Relaxed structures: R-3m RbLuS2(10-14) on Pm-3m BaSnO3(110)

2 cells of RbLuS2(10-14) on 3 of BaSnO3(110), with [1-210] along [001]; the film is strained by +4.4% and −1.3% in the plane and −0.1% along its normal. The learned potential PET-MAD placed the film on the substrate, for up to three pairs of terminations. DFT then relaxed up to 6 Å on each side of the interface, with the rest of the substrate held and the rest of the film rigid, and the same atoms of each slab alone.

The interface (21 Ba, 14 Lu, 63 O, 14 Rb, 28 S and 21 Sn atoms), relaxed in r2SCAN+rVV10:
161
Lattice="4.1233 0 0 0 17.4936 0 0 0 53.76" pbc="T T F"
O 2.063 4.47 6.875
O 2.063 10.302 6.875
O 2.063 16.133 6.875
Ba 0.001 5.684 7.883
Ba 0.001 11.515 7.883
Ba 0.001 17.346 7.883
O 0.001 2.621 8.027
O 0.001 8.452 8.027
O 0.001 14.284 8.027
Sn 2.063 2.974 8.124
Sn 2.063 8.805 8.124
Sn 2.063 14.636 8.124
O 2.062 1.304 9.322
O 2.062 7.136 9.322
O 2.062 12.967 9.322
O 2.058 4.23 9.695
O 2.058 10.061 9.695
O 2.058 15.892 9.695
O 4.123 0.017 10.954
Ba 4.121 2.889 11.005
Sn 2.061 5.826 10.958
O 4.123 5.848 10.954
Ba 4.121 8.72 11.005
Sn 2.061 11.657 10.958
O 4.123 11.679 10.954
Ba 4.121 14.551 11.005
Sn 2.061 17.488 10.958
O 2.062 1.458 12.427
O 2.062 4.373 12.427
O 2.062 7.289 12.427
O 2.062 10.205 12.427
O 2.062 13.12 12.427
O 2.062 16.036 12.427
Ba 0 0 13.885
O 0 2.916 13.885
Sn 2.062 2.916 13.885
Ba 0 5.831 13.885
O 0 8.747 13.885
Sn 2.062 8.747 13.885
Ba 0 11.662 13.885
O 0 14.578 13.885
Sn 2.062 14.578 13.885
O 2.062 1.458 15.342
O 2.062 4.373 15.342
O 2.062 7.289 15.342
O 2.062 10.205 15.342
O 2.062 13.12 15.342
O 2.062 16.036 15.342
O 0 0 16.8
Sn 2.062 0 16.8
Ba 0 2.916 16.8
O 0 5.831 16.8
Sn 2.062 5.831 16.8
Ba 0 8.747 16.8
O 0 11.662 16.8
Sn 2.062 11.662 16.8
Ba 0 14.578 16.8
O 2.062 1.458 18.258
O 2.062 4.373 18.258
O 2.062 7.289 18.258
O 2.062 10.205 18.258
O 2.062 13.12 18.258
O 2.062 16.036 18.258
Ba 0 0 19.716
O 0 2.916 19.716
Sn 2.062 2.916 19.716
Ba 0 5.831 19.716
O 0 8.747 19.716
Sn 2.062 8.747 19.716
Ba 0 11.662 19.716
O 0 14.578 19.716
Sn 2.062 14.578 19.716
O 2.062 1.458 21.174
O 2.062 4.373 21.174
O 2.062 7.289 21.174
O 2.062 10.205 21.174
O 2.062 13.12 21.174
O 2.062 16.036 21.174
Ba 0 8.723 22.547
Sn 2.062 0.003 22.635
Ba 0 2.92 22.592
Sn 2.062 5.802 22.62
O 0 5.872 22.573
O 0 11.706 22.638
Ba 0 14.56 22.641
O 0 17.479 22.628
Sn 2.062 11.686 22.677
O 2.061 4.229 23.864
O 2.062 10.177 24.025
O 2.062 15.93 23.981
O 2.062 1.312 24.248
O 2.062 7.078 24.218
O 2.062 13.003 24.37
O 0 2.815 25.33
O 0.001 8.572 25.312
Sn 2.061 2.997 25.445
Sn 2.062 8.685 25.356
Ba 0.001 0.009 25.607
Sn 2.062 14.706 25.57
O 0.001 14.362 25.688
Ba 0 5.751 25.808
Ba 0.001 11.394 25.853
O 2.062 4.507 26.669
O 2.063 9.795 26.93
O 2.063 16.244 26.861
S 0.006 1.429 28.383
Lu 2.065 17.164 28.888
S 0.004 7.202 29.006
Lu 2.065 9.131 28.983
S 0.004 10.868 29.002
Rb 2.073 4.194 29.202
Rb 2.066 13.246 29.168
S 0.004 15.543 29.374
S 2.066 0.129 31.596
S 2.066 8.89 31.685
Rb 0.005 2.67 31.883
Lu 0.005 7.151 31.861
Lu 0.004 15.851 31.961
Rb 0.005 11.479 32.066
S 2.066 5.342 32.17
S 2.066 14.068 32.238
S 0.005 7.247 34.605
S 0.005 15.994 34.605
Rb 2.067 1.054 34.861
Lu 2.065 5.428 34.859
Rb 2.067 9.801 34.861
Lu 2.065 14.174 34.859
S 0.002 3.61 35.116
S 0.002 12.357 35.116
S 2.067 5.511 37.533
S 2.067 14.258 37.533
Lu 0.004 3.692 37.787
Rb 0.005 8.065 37.789
Lu 0.004 12.438 37.787
Rb 0.005 16.812 37.789
S 2.064 1.874 38.044
S 2.064 10.621 38.044
S 0.005 3.775 40.461
S 0.005 12.521 40.461
Lu 2.065 1.956 40.715
Rb 2.067 6.329 40.717
Lu 2.065 10.702 40.715
Rb 2.067 15.076 40.717
S 0.002 0.138 40.972
S 0.002 8.885 40.972
S 2.066 2.052 43.425
S 2.066 10.799 43.425
Lu 0.002 0.283 43.657
Rb 0.005 4.584 43.666
Lu 0.002 9.029 43.657
Rb 0.005 13.331 43.666
S 2.062 7.191 43.779
S 2.062 15.938 43.779
S 0.004 0.225 46.337
Lu 2.062 7.119 46.331
S 0.004 8.972 46.337
Lu 2.062 15.865 46.331
Rb 2.068 2.804 46.837
S 0 5.485 46.796
Rb 2.068 11.55 46.837
S 0 14.232 46.796

The strained slab of R-3m RbLuS2(10-14) alone (14 Lu, 14 Rb and 28 S atoms), relaxed in r2SCAN+rVV10:
56
Lattice="4.1233 0 0 0 17.4936 0 0 0 32" pbc="T T F"
Rb 2.069 4.57 6.941
Rb 2.069 13.317 6.941
S 0.006 1.876 7.006
S 0.006 10.623 7.006
Lu 2.068 0.245 7.465
S 0.007 7.159 7.457
Lu 2.068 8.992 7.465
S 0.007 15.906 7.457
S 2.068 0.182 10.008
S 2.068 8.929 10.008
Rb 0.007 2.805 10.131
Lu 0.006 7.104 10.139
Rb 0.007 11.552 10.131
Lu 0.006 15.851 10.139
S 2.068 5.35 10.366
S 2.068 14.097 10.366
S 0.007 7.244 12.817
S 0.007 15.991 12.817
Rb 2.069 1.052 13.073
Lu 2.067 5.425 13.07
Rb 2.069 9.799 13.073
Lu 2.067 14.172 13.07
S 0.004 3.607 13.328
S 0.004 12.354 13.328
S 2.069 5.508 15.745
S 2.069 14.255 15.745
Lu 0.006 3.689 15.999
Rb 0.007 8.062 16.001
Lu 0.006 12.436 15.999
Rb 0.007 16.809 16.001
S 2.066 1.871 16.256
S 2.066 10.618 16.256
S 0.007 3.772 18.673
S 0.007 12.519 18.673
Lu 2.067 1.953 18.927
Rb 2.069 6.327 18.929
Lu 2.067 10.7 18.927
Rb 2.069 15.073 18.929
S 0.004 0.135 19.184
S 0.004 8.882 19.184
S 2.068 2.049 21.636
S 2.068 10.796 21.636
Lu 0.004 0.28 21.869
Rb 0.007 4.582 21.877
Lu 0.004 9.027 21.869
Rb 0.007 13.328 21.877
S 2.065 7.188 21.991
S 2.065 15.935 21.991
S 0.006 0.223 24.548
Lu 2.064 7.116 24.543
S 0.006 8.969 24.548
Lu 2.064 15.863 24.543
Rb 2.07 2.801 25.049
S 0.002 5.483 25.007
Rb 2.07 11.548 25.049
S 0.002 14.23 25.007
